Relaxed structures: Pnma NiSi(111) on P21/c Mg3P2O8(011)

3 cells of NiSi(111) on 2 of Mg3P2O8(011), with [1-21] along [100]; the film is strained by +1.0% and −2.3% in the plane and +0.7% along its normal. The learned potential PET-MAD placed the film on the substrate, for up to three pairs of terminations. DFT then relaxed up to 6 Å on each side of the interface, with the rest of the substrate held and the rest of the film rigid, and the same atoms of each slab alone.

The interface (48 Mg, 60 Ni, 128 O, 32 P and 60 Si atoms), relaxed in r2SCAN+rVV10:
328
Lattice="-10.14 0 0 -4.5494 -11.0777 0 0 0 50.4" pbc="T T F"
O -8.549 -7.839 7.233
O -3.479 -7.839 7.233
Mg -10.144 -8.479 8.162
Mg -5.074 -8.479 8.162
O -8.052 -5.512 8.188
O -2.982 -5.512 8.188
P -8.029 -7.021 8.418
P -2.959 -7.021 8.418
O -11.654 -7.433 8.809
O -6.584 -7.433 8.809
O -10.335 -10.202 8.97
O -5.265 -10.202 8.97
Mg -8.708 -4.201 9.339
Mg -3.638 -4.201 9.339
O -9.004 -7.409 9.581
O -3.934 -7.409 9.581
O -10.486 -4.856 10.024
O -5.417 -4.856 10.024
O -9.834 -2.54 10.027
O -4.764 -2.54 10.027
O -7.261 -3.062 10.058
O -2.191 -3.062 10.058
P -10.318 -10.284 10.483
P -5.248 -10.284 10.483
Mg -10.666 -6.909 10.585
Mg -5.596 -6.909 10.585
P -10.938 -3.483 10.55
P -5.868 -3.483 10.55
Mg -8.365 -1.385 10.752
Mg -3.295 -1.385 10.752
O -13.968 -10.673 10.973
O -8.898 -10.673 10.973
O -6.793 -0.234 11.033
O -1.722 -0.234 11.033
O -10.804 -8.958 11.156
O -5.734 -8.958 11.156
O -12.26 -6.251 11.709
O -7.19 -6.251 11.709
Mg -12.502 -9.722 11.921
Mg -7.432 -9.722 11.921
O -10.969 -3.512 12.092
O -5.899 -3.512 12.092
O -9.635 -6.288 12.385
O -4.565 -6.288 12.385
O -8.533 -1.788 12.694
O -3.463 -1.788 12.694
P -8.214 -6.693 12.77
P -3.144 -6.693 12.77
O -13.246 -8.219 12.958
O -8.177 -8.219 12.958
Mg -11.111 -5.251 13.139
Mg -6.041 -5.251 13.139
Mg -10.22 -2.463 13.561
Mg -5.15 -2.463 13.561
O -12.613 -10.597 13.757
O -7.543 -10.597 13.757
P -8.04 -1.041 13.957
P -2.97 -1.041 13.957
O -7.709 -5.989 14.058
O -2.639 -5.989 14.058
O -6.625 -1.449 14.354
O -1.555 -1.449 14.354
O -10.338 -4.163 14.584
O -5.268 -4.163 14.584
Mg -13.376 -9.098 14.748
Mg -8.306 -9.098 14.748
O -9.066 -1.46 15.018
O -3.996 -1.46 15.018
O -9.983 -9.928 15.536
O -4.914 -9.928 15.536
O -9.46 -7.566 15.632
O -4.39 -7.566 15.632
O -11.901 -8.228 15.696
O -6.831 -8.228 15.696
P -10.486 -8.591 16.134
P -5.416 -8.591 16.134
Mg -7.865 -6.416 16.125
Mg -2.795 -6.416 16.125
P -10.315 -4.241 16.117
P -5.245 -4.241 16.117
Mg -5.591 -0.877 16.125
Mg -0.521 -0.877 16.125
O -11.341 -5.266 16.619
O -6.271 -5.266 16.619
O -8.9 -4.605 16.555
O -3.83 -4.605 16.555
O -10.817 -2.904 16.715
O -5.747 -2.904 16.715
O -7.185 -0.294 17.233
O -2.115 -0.294 17.233
Mg -7.425 -3.734 17.503
Mg -2.354 -3.734 17.503
O -10.463 -8.669 17.667
O -5.393 -8.669 17.667
O -9.626 -0.305 17.897
O -4.556 -0.305 17.897
O -8.022 -6.844 18.193
O -2.952 -6.844 18.193
P -8.211 -0.714 18.294
P -3.141 -0.714 18.294
O -8.188 -2.236 18.494
O -3.118 -2.236 18.494
Mg -10.581 -10.369 18.69
Mg -5.511 -10.369 18.69
Mg -9.699 -7.563 19.082
Mg -4.629 -7.563 19.082
O -7.543 -4.619 19.279
O -2.473 -4.619 19.279
P -12.589 -6.141 19.478
P -7.519 -6.141 19.478
O -7.709 -0.011 19.58
O -2.639 -0.011 19.58
O -11.175 -6.549 19.875
O -6.105 -6.549 19.875
O -9.817 -9.263 20.105
O -4.747 -9.263 20.105
Mg -8.306 -3.121 20.27
Mg -3.236 -3.121 20.27
O -8.545 -6.56 20.539
O -3.475 -6.56 20.539
O -9.983 -3.951 21.057
O -4.914 -3.951 21.057
O -6.831 -2.25 21.217
O -1.761 -2.25 21.217
O -9.46 -1.589 21.154
O -4.39 -1.589 21.154
P -9.794 -9.341 21.638
P -4.724 -9.341 21.638
Mg -10.14 -5.977 21.647
Mg -5.07 -5.977 21.647
Mg -7.865 -0.439 21.647
Mg -2.795 -0.439 21.647
P -10.486 -2.614 21.656
P -5.416 -2.614 21.656
O -10.82 -10.366 22.14
O -5.75 -10.366 22.14
O -13.449 -9.705 22.077
O -8.379 -9.705 22.077
O -10.296 -8.004 22.237
O -5.226 -8.004 22.237
O -11.735 -5.395 22.755
O -6.665 -5.395 22.755
Mg -11.974 -8.834 23.024
Mg -6.904 -8.834 23.024
O -10.463 -2.692 23.189
O -5.393 -2.692 23.189
O -9.105 -5.406 23.419
O -4.035 -5.406 23.419
O -8.022 -0.866 23.714
O -2.952 -0.866 23.714
P -7.691 -5.814 23.816
P -2.621 -5.814 23.816
O -12.738 -7.336 24.015
O -7.668 -7.336 24.015
Mg -10.581 -4.392 24.212
Mg -5.511 -4.392 24.212
Mg -9.683 -1.614 24.629
Mg -4.629 -1.61 24.631
O -12.101 -9.714 24.814
O -7.036 -9.718 24.823
P -7.519 -0.164 25.003
P -2.456 -0.168 25.002
O -7.201 -5.06 25.078
O -2.125 -5.068 25.084
O -6.099 -0.575 25.378
O -1.034 -0.586 25.373
O -9.813 -3.346 25.706
O -4.798 -3.335 25.713
Mg -7.756 -8.187 25.834
Mg -12.817 -8.216 25.864
O -8.558 -0.608 26.048
O -3.49 -0.624 26.051
O -9.417 -8.959 26.616
O -4.436 -8.952 26.567
O -8.936 -6.594 26.72
O -3.849 -6.612 26.71
O -11.362 -7.274 26.84
O -6.308 -7.214 26.759
Mg -2.28 -5.466 27.034
Mg -7.37 -5.434 27.027
Mg -4.573 -11 27.108
Mg -9.61 -10.985 27.152
P -4.897 -7.622 27.241
P -9.843 -3.359 27.25
P -9.925 -7.643 27.294
P -4.803 -3.358 27.256
O -3.391 -3.766 27.729
O -10.951 -4.308 27.764
O -5.881 -4.321 27.803
O -8.45 -3.757 27.77
O -10.307 -1.988 27.778
O -5.238 -1.989 27.812
O -11.324 -10.439 27.912
O -6.335 -10.732 27.983
Mg -1.941 -2.655 28.448
Mg -6.98 -2.71 28.647
O -13.703 -10.436 28.781
O -9.85 -7.715 28.802
O -4.896 -7.694 28.752
O -8.618 -10.485 29.023
P -12.227 -10.773 29.081
P -7.152 -10.9 29.239
O -7.569 -1.147 29.531
O -2.601 -1.328 29.701
Mg -4.713 -9.236 29.839
Mg -9.845 -9.235 29.962
O -11.738 -9.815 30.224
O -6.467 -10.056 30.338
Ni -3.091 -1.743 31.586
Ni -12.868 -9.143 31.695
Ni -7.998 -5.426 31.757
Si -4.631 -3.335 32.036
Si -9.563 -7 32.067
Si -14.317 -10.727 32.227
Si -4.008 -7.467 32.303
Si -9.274 -3.761 32.34
Ni -6.527 -10.477 32.371
Si -11.616 -4.566 32.41
Ni -6.928 -3.177 32.429
Ni -11.84 -6.813 32.489
Si -6.704 -0.932 32.492
Si -4.352 -0.091 32.47
Si -6.4 -8.181 32.556
Ni -8.681 -8.979 32.722
Ni -3.724 -5.296 32.727
Si -6.014 -5.304 32.83
Ni -8.96 -1.63 32.801
Si -1.15 -1.59 32.83
Si -10.977 -8.926 32.958
Ni -2.777 -3.111 33.627
Ni -12.535 -10.546 33.736
Ni -7.722 -6.821 33.71
Ni -4.689 -9.165 33.864
Ni -9.948 -5.489 33.869
Ni -5.019 -1.842 33.877
Si -6.374 -10.755 34.585
Si -6.699 -3.383 34.633
Si -11.6 -7.055 34.668
Ni -3.757 -6.954 34.826
Ni -9 -3.282 34.825
Ni -8.68 -10.65 34.853
Si -8.633 -8.419 34.998
Si -3.715 -4.707 34.963
Si -11.278 -4.057 35.023
Si -8.957 -1.049 35.032
Si -6.021 -7.743 35.066
Si -6.348 -0.406 35.072
Ni -10.875 -9.223 35.249
Ni -5.961 -5.508 35.198
Ni -1.072 -1.813 35.184
Si -13.167 -9.068 35.426
Si -8.265 -5.379 35.425
Si -3.356 -1.689 35.414
Ni -4.695 -10.647 36.142
Ni -9.925 -6.947 36.165
Ni -5.024 -3.261 36.155
Ni -6.968 -9.342 36.404
Ni -12.216 -5.633 36.422
Ni -7.315 -1.972 36.433
Si -8.632 -10.908 37.134
Si -3.736 -7.216 37.134
Si -8.979 -3.523 37.134
Ni -10.928 -10.79 37.354
Ni -6.031 -7.097 37.354
Ni -11.275 -3.405 37.354
Si -10.858 -8.56 37.501
Si -5.962 -4.867 37.501
Si -1.065 -1.174 37.501
Si -8.3 -7.887 37.566
Si -3.404 -4.194 37.566
Si -8.647 -0.502 37.566
Ni -13.129 -9.349 37.714
Ni -8.232 -5.656 37.714
Ni -3.336 -1.964 37.714
Si -5.282 -9.23 37.933
Si -10.526 -5.538 37.933
Si -5.629 -1.845 37.933
Ni -6.942 -10.781 38.628
Ni -12.185 -7.088 38.628
Ni -7.289 -3.395 38.628
Ni -9.228 -9.483 38.904
Ni -4.332 -5.79 38.904
Ni -9.576 -2.098 38.904
Si -10.888 -11.04 39.637
Si -5.992 -7.347 39.637
Si -11.235 -3.655 39.637
Ni -13.187 -10.919 39.839
Ni -8.29 -7.226 39.839
Ni -3.394 -3.534 39.839
Si -13.128 -8.677 40.002
Si -10.542 -8.006 40.042
Si -8.231 -4.985 40.002
Si -5.645 -4.313 40.042
Si -3.335 -1.292 40.002
Si -0.749 -0.621 40.042
Ni -5.252 -9.464 40.233
Ni -10.496 -5.772 40.233
Ni -5.599 -2.079 40.233
Si -7.552 -9.358 40.409
Si -2.656 -5.665 40.409
Si -7.899 -1.973 40.409
Ni -9.197 -10.924 41.152
Ni -4.3 -7.231 41.152
Ni -9.544 -3.538 41.152
Ni -11.461 -9.579 41.356
Ni -6.564 -5.886 41.356
Ni -1.668 -2.194 41.356
Si -8.198 -7.425 42.196
Si -3.302 -3.732 42.196
Si -8.545 -0.04 42.196
Ni -10.496 -7.445 42.301
Ni -5.599 -3.752 42.301
Ni -0.703 -0.06 42.301
Ni -7.276 -9.568 42.6
Si -12.756 -8.136 42.573
Ni -12.519 -5.875 42.6
Si -7.86 -4.444 42.573
Ni -7.623 -2.183 42.6
Si -2.963 -0.751 42.573
Si -4.889 -9.001 42.697
Si -10.133 -5.308 42.697
Si -5.236 -1.615 42.697
Si -9.572 -9.419 42.92
Si -4.676 -5.727 42.92
Si -9.919 -2.034 42.92
Ni -11.088 -11.033 43.225
Ni -6.192 -7.34 43.225
Ni -11.435 -3.648 43.225

The strained slab of Pnma NiSi(111) alone (60 Ni and 60 Si atoms), relaxed in r2SCAN+rVV10:
120
Lattice="-10.14 0 0 -4.5494 -11.0777 0 0 0 25.6" pbc="T T F"
Ni -12.959 -9.069 7.066
Ni -8.063 -5.377 7.066
Ni -3.165 -1.685 7.065
Si -14.473 -10.691 7.35
Si -4.68 -3.306 7.35
Si -9.576 -6.999 7.35
Ni -6.621 -10.515 7.74
Si -6.383 -8.26 7.72
Si -4.073 -7.389 7.662
Ni -11.865 -6.822 7.74
Si -11.627 -4.567 7.72
Si -9.317 -3.697 7.662
Ni -6.969 -3.13 7.74
Si -6.729 -0.875 7.72
Si -4.42 -0.005 7.662
Ni -8.636 -8.943 8.025
Ni -3.74 -5.25 8.025
Ni -8.983 -1.557 8.025
Si -10.942 -8.957 8.098
Si -6.045 -5.265 8.098
Si -1.148 -1.572 8.098
Ni -12.564 -10.51 8.949
Ni -7.668 -6.818 8.95
Ni -2.772 -3.125 8.95
Ni -4.694 -9.174 9.144
Ni -9.938 -5.481 9.144
Ni -5.042 -1.789 9.145
Si -6.344 -10.743 9.919
Si -11.587 -7.051 9.919
Si -6.691 -3.358 9.919
Ni -8.642 -10.635 10.1
Ni -3.746 -6.942 10.1
Ni -8.989 -3.25 10.1
Si -8.602 -8.395 10.266
Si -6.011 -7.736 10.314
Si -3.706 -4.703 10.267
Si -11.255 -4.044 10.314
Si -8.949 -1.01 10.266
Si -6.358 -0.351 10.314
Ni -10.85 -9.187 10.469
Ni -5.953 -5.495 10.469
Ni -1.057 -1.802 10.469
Si -13.147 -9.059 10.684
Si -8.251 -5.366 10.684
Si -3.354 -1.674 10.684
Ni -4.669 -10.625 11.43
Ni -9.912 -6.933 11.43
Ni -5.016 -3.24 11.43
Ni -6.954 -9.32 11.691
Ni -12.197 -5.627 11.691
Ni -7.301 -1.934 11.691
Si -8.617 -10.89 12.404
Si -3.721 -7.198 12.404
Si -8.964 -3.505 12.404
Ni -10.912 -10.772 12.624
Ni -6.016 -7.08 12.624
Ni -11.259 -3.387 12.624
Si -10.843 -8.542 12.77
Si -8.285 -7.869 12.836
Si -5.947 -4.849 12.77
Si -3.389 -4.177 12.836
Si -1.05 -1.157 12.77
Si -8.632 -0.484 12.836
Ni -13.114 -9.331 12.983
Ni -8.217 -5.639 12.983
Ni -3.321 -1.946 12.983
Si -5.267 -9.213 13.202
Si -10.511 -5.52 13.202
Si -5.614 -1.827 13.202
Ni -6.927 -10.763 13.897
Ni -12.17 -7.07 13.897
Ni -7.274 -3.378 13.897
Ni -9.213 -9.465 14.173
Ni -4.317 -5.773 14.173
Ni -9.56 -2.08 14.173
Si -10.873 -11.022 14.907
Si -5.977 -7.33 14.907
Si -11.22 -3.637 14.907
Ni -13.171 -10.901 15.108
Ni -8.275 -7.208 15.108
Ni -3.378 -3.516 15.108
Si -13.113 -8.66 15.271
Si -10.527 -7.988 15.312
Si -8.216 -4.967 15.271
Si -5.63 -4.296 15.312
Si -3.32 -1.274 15.271
Si -0.734 -0.603 15.312
Ni -5.237 -9.447 15.502
Ni -10.481 -5.754 15.502
Ni -5.584 -2.062 15.502
Si -7.537 -9.34 15.678
Si -2.641 -5.648 15.678
Si -7.884 -1.955 15.678
Ni -9.181 -10.906 16.422
Ni -4.285 -7.213 16.422
Ni -9.528 -3.521 16.422
Ni -11.446 -9.561 16.625
Ni -6.549 -5.869 16.625
Ni -1.653 -2.176 16.625
Si -8.183 -7.407 17.465
Si -3.287 -3.715 17.465
Si -8.53 -0.022 17.465
Ni -10.481 -7.427 17.571
Ni -5.584 -3.735 17.571
Ni -0.688 -0.042 17.571
Si -12.741 -8.119 17.842
Si -7.845 -4.426 17.842
Si -2.948 -0.733 17.842
Ni -7.261 -9.55 17.87
Ni -12.504 -5.858 17.87
Ni -7.608 -2.165 17.87
Si -4.874 -8.983 17.966
Si -10.118 -5.29 17.966
Si -5.221 -1.598 17.966
Si -9.557 -9.402 18.189
Si -4.661 -5.709 18.189
Si -9.904 -2.017 18.189
Ni -11.073 -11.015 18.495
Ni -6.177 -7.323 18.495
Ni -11.42 -3.63 18.495

The interface (48 Mg, 60 Ni, 128 O, 32 P and 60 Si atoms), relaxed in r2SCAN+rVV10:
328
Lattice="-10.14 0 0 -4.5494 -11.0777 0 0 0 50.4" pbc="T T F"
O -8.549 -7.839 7.386
O -3.479 -7.839 7.386
Mg -10.144 -8.479 8.315
Mg -5.074 -8.479 8.315
O -8.052 -5.512 8.341
O -2.982 -5.512 8.341
P -8.029 -7.021 8.571
P -2.959 -7.021 8.571
O -11.654 -7.433 8.962
O -6.584 -7.433 8.962
O -10.335 -10.202 9.123
O -5.265 -10.202 9.123
Mg -8.708 -4.201 9.491
Mg -3.638 -4.201 9.491
O -9.004 -7.409 9.734
O -3.934 -7.409 9.734
O -10.486 -4.856 10.177
O -5.417 -4.856 10.177
O -7.261 -3.062 10.211
O -2.191 -3.062 10.211
O -9.834 -2.54 10.18
O -4.764 -2.54 10.18
P -10.318 -10.284 10.636
P -5.248 -10.284 10.636
Mg -10.666 -6.909 10.738
Mg -5.596 -6.909 10.738
P -10.938 -3.483 10.703
P -5.868 -3.483 10.703
Mg -8.365 -1.385 10.905
Mg -3.295 -1.385 10.905
O -13.968 -10.673 11.126
O -8.898 -10.673 11.126
O -6.793 -0.234 11.186
O -1.722 -0.234 11.186
O -10.804 -8.958 11.309
O -5.734 -8.958 11.309
O -12.26 -6.251 11.862
O -7.19 -6.251 11.862
Mg -12.502 -9.722 12.074
Mg -7.432 -9.722 12.074
O -10.969 -3.512 12.245
O -5.899 -3.512 12.245
O -9.635 -6.288 12.538
O -4.565 -6.288 12.538
O -8.533 -1.788 12.847
O -3.463 -1.788 12.847
P -8.214 -6.693 12.923
P -3.144 -6.693 12.923
O -13.246 -8.219 13.111
O -8.177 -8.219 13.111
Mg -11.111 -5.251 13.292
Mg -6.041 -5.251 13.292
Mg -10.22 -2.463 13.714
Mg -5.15 -2.463 13.714
O -12.613 -10.597 13.91
O -7.543 -10.597 13.91
P -8.04 -1.041 14.109
P -2.97 -1.041 14.109
O -7.709 -5.989 14.211
O -2.639 -5.989 14.211
O -6.625 -1.449 14.507
O -1.555 -1.449 14.507
O -10.338 -4.163 14.737
O -5.268 -4.163 14.737
Mg -13.376 -9.098 14.901
Mg -8.306 -9.098 14.901
O -9.066 -1.46 15.171
O -3.996 -1.46 15.171
O -9.983 -9.928 15.689
O -4.914 -9.928 15.689
O -11.901 -8.228 15.849
O -6.831 -8.228 15.849
O -9.46 -7.566 15.785
O -4.39 -7.566 15.785
P -10.486 -8.591 16.287
P -5.416 -8.591 16.287
Mg -7.865 -6.416 16.279
Mg -2.795 -6.416 16.279
P -10.315 -4.241 16.27
P -5.245 -4.241 16.27
Mg -5.591 -0.877 16.279
Mg -0.521 -0.877 16.279
O -8.9 -4.605 16.708
O -3.83 -4.605 16.708
O -11.341 -5.266 16.772
O -6.271 -5.266 16.772
O -10.817 -2.904 16.868
O -5.747 -2.904 16.868
O -7.185 -0.294 17.386
O -2.115 -0.294 17.386
Mg -7.425 -3.734 17.656
Mg -2.354 -3.734 17.656
O -10.463 -8.669 17.82
O -5.393 -8.669 17.82
O -9.626 -0.305 18.05
O -4.556 -0.305 18.05
O -8.022 -6.844 18.346
O -2.952 -6.844 18.346
P -8.211 -0.714 18.447
P -3.141 -0.714 18.447
O -8.188 -2.236 18.647
O -3.118 -2.236 18.647
Mg -10.581 -10.369 18.843
Mg -5.511 -10.369 18.843
Mg -9.699 -7.563 19.235
Mg -4.629 -7.563 19.235
O -7.543 -4.619 19.432
O -2.473 -4.619 19.432
P -12.589 -6.141 19.631
P -7.519 -6.141 19.631
O -7.709 -0.011 19.733
O -2.639 -0.011 19.733
O -11.175 -6.549 20.028
O -6.105 -6.549 20.028
O -9.817 -9.263 20.258
O -4.747 -9.263 20.258
Mg -8.306 -3.121 20.422
Mg -3.236 -3.121 20.422
O -8.545 -6.56 20.692
O -3.475 -6.56 20.692
O -9.983 -3.951 21.21
O -4.914 -3.951 21.21
O -9.46 -1.589 21.307
O -4.39 -1.589 21.307
O -6.831 -2.25 21.37
O -1.761 -2.25 21.37
P -9.794 -9.341 21.791
P -4.724 -9.341 21.791
Mg -10.14 -5.977 21.8
Mg -5.07 -5.977 21.8
P -10.486 -2.614 21.809
P -5.416 -2.614 21.809
Mg -7.865 -0.439 21.8
Mg -2.795 -0.439 21.8
O -13.449 -9.705 22.23
O -8.379 -9.705 22.23
O -10.82 -10.366 22.293
O -5.75 -10.366 22.293
O -10.296 -8.004 22.39
O -5.226 -8.004 22.39
O -11.735 -5.395 22.908
O -6.665 -5.395 22.908
Mg -11.974 -8.834 23.177
Mg -6.904 -8.834 23.177
O -10.463 -2.692 23.342
O -5.393 -2.692 23.342
O -9.105 -5.406 23.572
O -4.035 -5.406 23.572
O -8.022 -0.866 23.867
O -2.952 -0.866 23.867
P -7.691 -5.814 23.969
P -2.621 -5.814 23.969
O -12.738 -7.336 24.168
O -7.668 -7.336 24.168
Mg -10.581 -4.392 24.365
Mg -5.511 -4.392 24.365
Mg -9.688 -1.633 24.785
Mg -4.623 -1.623 24.801
O -12.12 -9.725 24.968
O -7.01 -9.704 24.966
P -2.464 -0.152 25.148
O -7.195 -5.056 25.229
O -2.133 -5.066 25.237
P -7.535 -0.173 25.158
O -6.108 -0.584 25.518
O -1.052 -0.597 25.531
O -9.866 -3.348 25.897
O -4.765 -3.347 25.877
Mg -12.804 -8.234 26.045
Mg -7.726 -8.161 25.987
O -8.578 -0.648 26.19
O -3.498 -0.557 26.211
O -4.435 -9.004 26.734
O -9.415 -8.902 26.726
O -8.908 -6.54 26.824
O -6.286 -7.22 26.947
O -3.824 -6.669 26.939
O -11.341 -7.232 26.951
Mg -9.681 -10.927 27.231
Mg -2.286 -5.46 27.197
Mg -7.348 -5.391 27.192
Mg -0.089 -0.014 27.23
P -4.888 -7.678 27.436
P -9.904 -7.578 27.404
P -9.89 -3.363 27.445
P -4.777 -3.338 27.427
O -11.456 -10.364 27.874
O -3.376 -3.762 27.92
O -5.23 -1.957 27.937
O -10.906 -4.398 27.985
O -5.878 -4.28 27.976
O -8.456 -3.656 27.952
O -10.45 -2.029 27.982
O -6.294 -10.522 28.361
Mg -6.948 -2.628 28.847
O -13.747 -10.752 28.896
O -4.898 -7.836 28.94
O -9.812 -7.622 28.913
Mg -1.897 -2.896 28.976
P -12.234 -10.668 29.131
O -8.782 -10.397 29.053
P -7.379 -10.883 29.368
O -2.816 -1.304 29.693
Mg -4.954 -9.568 29.752
O -7.156 -0.902 29.786
O -11.992 -9.486 30.102
Mg -10.01 -9.064 30.144
O -6.846 -10.054 30.629
Ni -3.535 -2.177 31.357
Ni -8.475 -5.75 31.52
Ni -13.248 -9.409 31.634
Ni -6.075 -1.015 31.69
Ni -10.767 -4.721 31.834
Ni -5.427 -8.415 32.151
Si -12.361 -6.224 32.218
Si -7.553 -2.612 32.273
Si -7.179 -10.051 32.362
Si -6.747 -6.711 32.519
Si -1.901 -3.1 32.535
Ni -9.439 -9.711 32.649
Si -9.291 -7.49 32.556
Si -4.426 -3.793 32.551
Ni -9.816 -2.322 32.645
Si -9.77 -0.041 32.588
Ni -4.515 -6.045 32.671
Si -11.603 -10.438 32.803
Ni -6.614 -4.533 32.918
Ni -11.466 -8.21 33.006
Si -4.174 -0.8 32.995
Ni -1.78 -0.921 33.064
Si -8.979 -4.419 33.178
Si -3.586 -8.068 33.269
Ni -5.762 -2.35 33.826
Ni -7.59 -8.39 33.946
Ni -10.588 -6.069 33.883
Ni -5.448 -9.825 34.014
Ni -2.74 -4.728 34.022
Ni -8.009 -1.019 34.017
Si -9.31 -9.978 34.86
Si -4.409 -6.266 34.881
Si -9.666 -2.591 34.858
Ni -6.702 -6.194 35.016
Ni -1.826 -2.56 35.042
Ni -11.612 -9.879 35.087
Si -11.56 -7.626 35.226
Si -8.936 -7.02 35.222
Si -6.684 -3.953 35.167
Si -4.095 -3.307 35.2
Si -13.878 -10.707 35.256
Ni -4.031 -1.068 35.345
Si -1.786 -0.339 35.278
Ni -8.931 -4.765 35.433
Ni -3.691 -8.45 35.475
Si -5.993 -8.287 35.631
Si -11.231 -4.652 35.618
Si -6.33 -0.947 35.612
Ni -7.628 -9.881 36.347
Ni -2.741 -6.178 36.381
Ni -7.983 -2.496 36.358
Ni -9.914 -8.568 36.629
Ni -5.031 -4.863 36.623
Ni -10.263 -1.213 36.653
Si -11.585 -10.142 37.345
Si -6.689 -6.45 37.345
Si -1.792 -2.757 37.345
Ni -13.88 -10.024 37.565
Ni -8.984 -6.332 37.565
Ni -4.088 -2.639 37.565
Si -3.671 -7.794 37.712
Si -8.915 -4.101 37.712
Si -4.018 -0.409 37.712
Si -6.01 -10.814 37.777
Si -11.253 -7.121 37.777
Si -6.357 -3.429 37.777
Ni -5.942 -8.583 37.924
Ni -11.186 -4.891 37.924
Ni -6.289 -1.198 37.924
Si -8.235 -8.464 38.144
Si -3.339 -4.772 38.144
Si -8.582 -1.079 38.144
Ni -9.894 -10.028 38.86
Ni -4.998 -6.335 38.86
Ni -10.241 -2.643 38.86
Ni -12.186 -8.721 39.113
Ni -7.289 -5.028 39.113
Ni -2.393 -1.336 39.113
Si -13.867 -10.253 39.857
Si -8.97 -6.561 39.857
Si -4.074 -2.868 39.857
Ni -6.007 -10.14 40.019
Ni -11.25 -6.447 40.019
Ni -6.354 -2.755 40.019
Si -5.958 -7.905 40.226
Si -11.202 -4.212 40.226
Si -6.306 -0.519 40.226
Si -8.254 -10.971 40.312
Si -3.358 -7.278 40.312
Si -8.601 -3.585 40.312
Ni -8.22 -8.713 40.413
Ni -3.323 -5.02 40.413
Ni -8.567 -1.328 40.413
Si -10.515 -8.573 40.632
Si -5.619 -4.88 40.632
Si -0.722 -1.188 40.632
Ni -12.207 -10.155 41.362
Ni -7.31 -6.463 41.362
Ni -2.414 -2.77 41.362
Ni -4.362 -8.855 41.681
Ni -9.606 -5.162 41.681
Ni -4.709 -1.47 41.681
Si -6.02 -10.307 42.381
Si -11.264 -6.614 42.381
Si -6.367 -2.922 42.381
Ni -8.346 -10.341 42.545
Ni -3.45 -6.649 42.545
Ni -8.693 -2.956 42.545
Ni -10.378 -8.787 42.841
Si -8.112 -8.139 42.779
Si -5.713 -7.392 42.831
Ni -5.481 -5.095 42.841
Si -3.216 -4.447 42.779
Si -10.956 -3.699 42.831
Ni -0.585 -1.402 42.841
Si -8.459 -0.754 42.779
Si -6.06 -0.006 42.831
Si -12.618 -8.609 43.049
Si -7.721 -4.916 43.049
Si -2.825 -1.224 43.049

The strained slab of Pnma NiSi(111) alone (60 Ni and 60 Si atoms), relaxed in r2SCAN+rVV10:
120
Lattice="-10.14 0 0 -4.5494 -11.0777 0 0 0 25.6" pbc="T T F"
Ni -13.404 -9.489 7.069
Ni -8.508 -5.796 7.069
Ni -3.611 -2.103 7.069
Ni -5.567 -8.443 7.429
Ni -10.811 -4.751 7.429
Ni -5.914 -1.058 7.429
Si -7.182 -9.96 7.765
Si -12.425 -6.268 7.765
Si -7.529 -2.575 7.765
Si -11.701 -10.458 8.102
Si -9.381 -7.509 8.104
Si -6.804 -6.765 8.102
Si -4.485 -3.816 8.104
Si -1.908 -3.073 8.102
Si -9.728 -0.124 8.104
Ni -9.473 -9.754 8.175
Ni -4.577 -6.061 8.175
Ni -9.82 -2.369 8.175
Ni -11.552 -8.251 8.468
Ni -6.655 -4.558 8.468
Ni -1.759 -0.866 8.468
Si -3.728 -8.121 8.696
Si -8.971 -4.429 8.696
Si -4.075 -0.736 8.696
Ni -5.413 -9.777 9.428
Ni -10.657 -6.085 9.428
Ni -5.76 -2.392 9.429
Ni -7.656 -8.417 9.54
Ni -2.76 -4.725 9.54
Ni -8.003 -1.032 9.54
Si -9.319 -9.976 10.381
Si -4.423 -6.284 10.381
Si -9.666 -2.591 10.381
Ni -11.619 -9.909 10.542
Ni -6.723 -6.216 10.542
Ni -1.826 -2.524 10.542
Si -13.881 -10.7 10.749
Si -11.589 -7.674 10.714
Si -8.985 -7.008 10.749
Si -6.692 -3.981 10.714
Si -4.088 -3.315 10.749
Si -1.796 -0.288 10.714
Ni -3.7 -8.456 10.949
Ni -8.944 -4.764 10.949
Ni -4.047 -1.071 10.949
Si -6.002 -8.321 11.136
Si -11.245 -4.628 11.136
Si -6.349 -0.935 11.136
Ni -7.642 -9.882 11.877
Ni -2.745 -6.189 11.877
Ni -7.989 -2.497 11.877
Ni -9.932 -8.577 12.147
Ni -5.036 -4.884 12.147
Ni -10.28 -1.192 12.147
Si -11.595 -10.143 12.856
Si -6.699 -6.45 12.856
Si -1.802 -2.758 12.856
Ni -13.89 -10.025 13.075
Ni -8.994 -6.332 13.075
Ni -4.097 -2.64 13.075
Si -3.681 -7.795 13.222
Si -8.925 -4.102 13.222
Si -4.028 -0.409 13.222
Si -6.019 -10.815 13.288
Si -11.263 -7.122 13.288
Si -6.367 -3.429 13.288
Ni -5.952 -8.584 13.435
Ni -11.195 -4.891 13.435
Ni -6.299 -1.199 13.435
Si -8.245 -8.465 13.654
Si -3.349 -4.773 13.654
Si -8.592 -1.08 13.654
Ni -9.904 -10.028 14.37
Ni -5.008 -6.336 14.37
Ni -10.251 -2.643 14.37
Ni -12.195 -8.722 14.623
Ni -7.299 -5.029 14.623
Ni -2.403 -1.336 14.623
Si -13.877 -10.254 15.367
Si -8.98 -6.561 15.367
Si -4.084 -2.869 15.367
Ni -6.017 -10.141 15.53
Ni -11.26 -6.448 15.53
Ni -6.364 -2.756 15.53
Si -5.968 -7.905 15.736
Si -11.212 -4.213 15.736
Si -6.315 -0.52 15.736
Si -8.264 -10.971 15.822
Si -3.368 -7.279 15.822
Si -8.611 -3.586 15.822
Ni -8.229 -8.714 15.923
Ni -3.333 -5.021 15.923
Ni -8.576 -1.329 15.923
Si -10.525 -8.573 16.142
Si -5.628 -4.881 16.142
Si -0.732 -1.188 16.142
Ni -12.216 -10.156 16.873
Ni -7.32 -6.464 16.873
Ni -2.424 -2.771 16.873
Ni -4.372 -8.856 17.192
Ni -9.616 -5.163 17.192
Ni -4.719 -1.47 17.192
Si -6.03 -10.308 17.892
Si -11.273 -6.615 17.892
Si -6.377 -2.923 17.892
Ni -8.356 -10.342 18.055
Ni -3.459 -6.649 18.055
Ni -8.703 -2.957 18.055
Si -8.122 -8.14 18.289
Si -5.723 -7.392 18.341
Si -3.225 -4.447 18.289
Si -10.966 -3.7 18.341
Si -8.469 -0.755 18.289
Si -6.07 -0.007 18.341
Ni -10.387 -8.788 18.351
Ni -5.491 -5.096 18.351
Ni -0.594 -1.403 18.351
Si -12.627 -8.609 18.559
Si -7.731 -4.917 18.559
Si -2.835 -1.224 18.559
